Relaxed structures: TiN(001) on Ta-ended TaN(10−12) (tungsten carbide structure)

The metal film is strained to fit the substrate, and the learned potential PET-MAD placed it. DFT then relaxed the substrate's upper half and the film's two nearest planes, with the rest of the film rigid.

The substrate's slab alone (35 N and 35 Ta atoms), relaxed in r2SCAN+rVV10:
70
Lattice="-3.8998 5.2366 0 -10.4732 -7.8549 0 0 0 27.9114" pbc="T T F"
N -10.306 -6.3 5.5
N -8.992 -3.681 5.5
N -7.677 -1.063 5.5
N -6.362 1.555 5.5
N -5.047 4.174 5.5
Ta -10.51 -4.558 6.269
Ta -9.195 -1.94 6.269
Ta -2.666 -1.94 6.269
Ta -7.881 0.679 6.269
Ta -1.351 0.678 6.269
N -12.381 -3.619 6.782
N -5.852 -3.619 6.782
N -11.066 -1 6.782
N -4.537 -1 6.782
N -3.222 1.618 6.782
Ta -7.77 -4.294 7.394
Ta -12.985 -1.676 7.394
Ta -6.456 -1.676 7.394
Ta -5.141 0.942 7.394
Ta -3.826 3.561 7.394
N -11.086 -5.907 8.01
N -9.772 -3.289 8.01
N -8.457 -0.671 8.01
N -1.928 -0.671 8.01
N -7.142 1.947 8.01
Ta -11.711 -3.955 8.775
Ta -10.396 -1.337 8.775
Ta -3.867 -1.337 8.775
Ta -9.082 1.282 8.775
Ta -2.552 1.282 8.775
N -8.435 -5.6 9.154
N -13.649 -2.982 9.154
N -7.12 -2.982 9.154
N -5.805 -0.363 9.154
N -4.491 2.255 9.154
Ta -10.378 -6.264 9.999
Ta -9.063 -3.646 9.999
Ta -7.749 -1.027 9.999
Ta -6.434 1.591 9.999
Ta -5.119 4.209 9.999
N -12.321 -5.288 10.458
N -11.006 -2.67 10.458
N -4.477 -2.67 10.458
N -9.692 -0.051 10.458
N -3.163 -0.051 10.458
Ta -12.956 -3.33 11.258
Ta -6.427 -3.33 11.258
Ta -11.641 -0.712 11.258
Ta -5.112 -0.712 11.258
Ta -3.797 1.906 11.258
N -9.686 -4.973 11.678
N -8.372 -2.354 11.678
N -7.057 0.264 11.678
N -0.528 0.264 11.678
N -5.742 2.882 11.678
Ta -11.647 -5.627 12.566
Ta -10.332 -3.009 12.566
Ta -9.017 -0.391 12.566
Ta -2.488 -0.391 12.566
Ta -7.703 2.228 12.566
N -7.084 -4.639 12.856
N -12.299 -2.021 12.856
N -5.77 -2.021 12.856
N -4.455 0.598 12.856
N -3.14 3.216 12.856
Ta -9.05 -5.294 13.656
Ta -14.264 -2.675 13.656
Ta -7.735 -2.675 13.656
Ta -6.42 -0.057 13.656
Ta -5.106 2.561 13.656

The strained film alone (40 N and 40 Ti atoms), relaxed in r2SCAN+rVV10:
80
Lattice="-3.8998 5.2366 0 -10.4732 -7.8549 0 0 0 27.9114" pbc="T T F"
N -10.832 -5.678 15.822
N -7.957 -5.154 15.822
N -11.344 -2.798 15.822
N -8.47 -2.274 15.822
N -5.595 -1.75 15.822
N -2.72 -1.227 15.822
N -8.982 0.606 15.822
N -6.108 1.13 15.822
N -3.233 1.653 15.822
N -3.746 4.533 15.822
Ti -12.525 -4.5 15.991
Ti -9.65 -3.976 15.991
Ti -6.776 -3.452 15.991
Ti -13.038 -1.619 15.991
Ti -10.163 -1.096 15.991
Ti -7.288 -0.572 15.991
Ti -4.414 -0.049 15.991
Ti -1.539 0.475 15.991
Ti -7.801 2.308 15.991
Ti -4.926 2.832 15.991
Ti -10.832 -5.678 18.011
Ti -7.957 -5.154 18.011
N -12.525 -4.499 18.007
N -9.651 -3.976 18.007
N -6.776 -3.452 18.007
Ti -11.344 -2.798 18.01
Ti -8.47 -2.274 18.011
Ti -5.595 -1.75 18.011
N -13.038 -1.619 18.007
Ti -2.72 -1.227 18.01
N -10.163 -1.096 18.007
N -7.289 -0.572 18.007
N -4.414 -0.048 18.007
N -1.539 0.475 18.007
Ti -8.982 0.606 18.01
Ti -6.108 1.13 18.011
Ti -3.233 1.654 18.011
N -7.801 2.308 18.007
N -4.927 2.832 18.007
Ti -3.746 4.534 18.01
N -10.832 -5.678 20.153
N -7.958 -5.154 20.153
Ti -12.526 -4.5 20.153
Ti -9.651 -3.976 20.153
Ti -6.777 -3.453 20.153
N -11.345 -2.798 20.153
N -8.47 -2.274 20.153
N -5.596 -1.751 20.153
Ti -13.038 -1.62 20.153
N -2.721 -1.227 20.153
Ti -10.164 -1.096 20.153
Ti -7.289 -0.572 20.153
Ti -4.415 -0.049 20.153
Ti -1.54 0.475 20.153
N -8.983 0.606 20.153
N -6.108 1.129 20.153
N -3.234 1.653 20.153
Ti -7.802 2.308 20.153
Ti -4.927 2.831 20.153
N -3.746 4.533 20.153
Ti -10.832 -5.678 22.266
Ti -7.958 -5.154 22.266
N -12.526 -4.5 22.266
N -9.651 -3.976 22.266
N -6.777 -3.453 22.266
Ti -11.345 -2.798 22.266
Ti -8.47 -2.274 22.266
Ti -5.596 -1.751 22.266
N -13.038 -1.62 22.266
Ti -2.721 -1.227 22.266
N -10.164 -1.096 22.266
N -7.289 -0.572 22.266
N -4.415 -0.049 22.266
N -1.54 0.475 22.266
Ti -8.983 0.606 22.266
Ti -6.108 1.129 22.266
Ti -3.234 1.653 22.266
N -7.802 2.308 22.266
N -4.927 2.831 22.266
Ti -3.746 4.533 22.266
